Relaxed structures: Fm-3m SrF2(110) on P-4m2 AlInAs2(112) [zincblende (110)]

2 cells of SrF2(110) on 1 of AlInAs2(112), with [001] along [1-10]; the film is strained by +1.8% and +1.4% in the plane and −1.4% along its normal. The learned potential PET-MAD placed the film on the substrate, for up to three pairs of terminations. DFT then relaxed up to 6 Å on each side of the interface, with the rest of the substrate held and the rest of the film rigid, and the same atoms of each slab alone.

The interface (11 Al, 22 As, 36 F, 11 In and 18 Sr atoms), relaxed in r2SCAN+rVV10:
98
Lattice="5.8546 0 0 0 8.3105 0 0 0 53.76" pbc="T T F"
As 4.309 1.824 7.172
As 4.106 6.201 7.346
In 5.434 4.046 7.934
Al 5.421 8.14 7.979
In 2.947 1.926 9.45
Al 2.928 6.101 9.503
As 1.459 8.08 9.497
As 1.482 4.103 9.69
As 4.375 6.022 11.537
As 4.35 2.053 11.706
Al 5.842 4.028 11.667
In 5.83 8.201 11.673
As 1.464 3.958 13.632
Al 2.927 1.97 13.721
In 2.927 6.125 13.721
As 1.464 8.292 13.81
As 4.391 1.895 15.71
In 0 4.063 15.799
Al 0 8.218 15.799
As 4.391 6.23 15.888
As 1.464 8.144 17.787
In 2.927 2.001 17.876
Al 2.927 6.156 17.876
As 1.464 4.168 17.965
As 4.391 6.081 19.865
As 4.391 2.106 20.043
Al 0 4.093 19.954
In 0 8.249 19.954
As 1.464 4.019 21.942
Al 2.927 2.031 22.031
In 2.927 6.187 22.031
As 1.464 0.043 22.12
As 4.38 1.936 24.025
In 5.835 4.109 24.095
Al 0.025 8.281 24.129
As 4.401 6.301 24.185
In 2.953 2.064 26.222
As 1.479 4.229 26.232
Al 2.946 6.205 26.18
As 1.468 8.197 26.166
Al 5.699 4.188 28.055
In 5.489 8.252 28.066
As 4.176 6.055 28.277
As 4.36 2.214 28.428
F 0.731 4.235 29.59
F 0.524 8.25 30.194
Sr 2.022 2.023 30.512
Sr 2.045 6.258 30.552
F 3.206 8.303 30.746
F 2.907 4.129 31.095
F 0.483 2.114 32.38
F 0.478 6.154 32.402
Sr 4.896 8.295 32.428
Sr 4.807 4.131 32.524
F 3.491 2.008 32.574
F 3.502 6.263 32.58
F 0.511 8.293 34.443
Sr 1.954 2.052 34.487
F 0.488 4.131 34.479
F 3.384 4.135 34.507
Sr 1.953 6.217 34.492
F 3.404 8.29 34.503
F 0.469 2.058 36.493
F 3.431 2.056 36.493
Sr 4.878 4.135 36.493
F 0.469 6.213 36.493
F 3.431 6.211 36.493
Sr 4.878 8.29 36.493
Sr 1.95 2.057 38.507
F 0.503 4.134 38.507
F 3.397 4.136 38.507
Sr 1.95 6.212 38.507
F 0.503 8.289 38.507
F 3.397 8.291 38.507
F 0.469 2.058 40.52
F 3.431 2.056 40.52
Sr 4.878 4.135 40.521
F 0.469 6.213 40.52
F 3.431 6.211 40.52
Sr 4.878 8.29 40.521
Sr 1.951 2.058 42.51
F 0.501 4.133 42.548
F 3.403 4.133 42.548
Sr 1.951 6.213 42.51
F 0.501 8.289 42.548
F 3.403 8.289 42.548
F 0.465 2.055 44.521
F 3.434 2.054 44.522
F 0.465 6.21 44.521
F 3.434 6.209 44.522
Sr 4.877 4.132 44.617
Sr 4.877 8.287 44.617
Sr 1.95 2.053 46.395
Sr 1.95 6.208 46.395
F 0.603 4.13 46.527
F 3.298 4.131 46.527
F 0.603 8.286 46.527
F 3.298 8.286 46.527

The strained slab of Fm-3m SrF2(110) alone (36 F and 18 Sr atoms), relaxed in r2SCAN+rVV10:
54
Lattice="5.8546 0 0 0 8.3105 0 0 0 30.24" pbc="T T F"
F 0.596 4.138 7.102
F 3.29 4.14 7.099
F 0.596 8.294 7.101
F 3.291 8.294 7.1
Sr 1.943 2.06 7.232
Sr 1.944 6.216 7.232
Sr 4.871 4.14 9.008
Sr 4.87 8.295 9.009
F 0.458 2.061 9.106
F 3.428 2.062 9.105
F 0.459 6.218 9.104
F 3.427 6.216 9.106
Sr 1.943 2.063 11.118
F 0.491 4.141 11.081
F 3.393 4.14 11.082
Sr 1.942 6.217 11.118
F 0.49 8.296 11.081
F 3.393 8.297 11.081
F 0.461 2.065 13.107
F 3.422 2.063 13.107
Sr 4.869 4.142 13.107
F 0.461 6.221 13.107
F 3.422 6.219 13.107
Sr 4.869 8.297 13.107
Sr 1.942 2.064 15.121
F 0.495 4.141 15.121
F 3.388 4.143 15.12
Sr 1.942 6.22 15.121
F 0.495 8.296 15.121
F 3.388 8.298 15.12
F 0.461 2.065 17.134
F 3.422 2.063 17.134
Sr 4.869 4.142 17.134
F 0.461 6.221 17.134
F 3.422 6.219 17.134
Sr 4.869 8.297 17.134
Sr 1.942 2.065 19.123
Sr 1.942 6.22 19.123
F 0.492 4.141 19.162
F 3.394 4.141 19.162
F 0.492 8.296 19.162
F 3.394 8.296 19.162
F 0.456 2.062 21.135
F 3.426 2.062 21.136
F 0.456 6.218 21.135
F 3.426 6.217 21.136
Sr 4.869 4.139 21.231
Sr 4.869 8.295 21.231
Sr 1.941 2.06 23.009
Sr 1.941 6.215 23.009
F 0.595 4.138 23.141
F 3.289 4.138 23.141
F 0.595 8.293 23.141
F 3.289 8.293 23.141
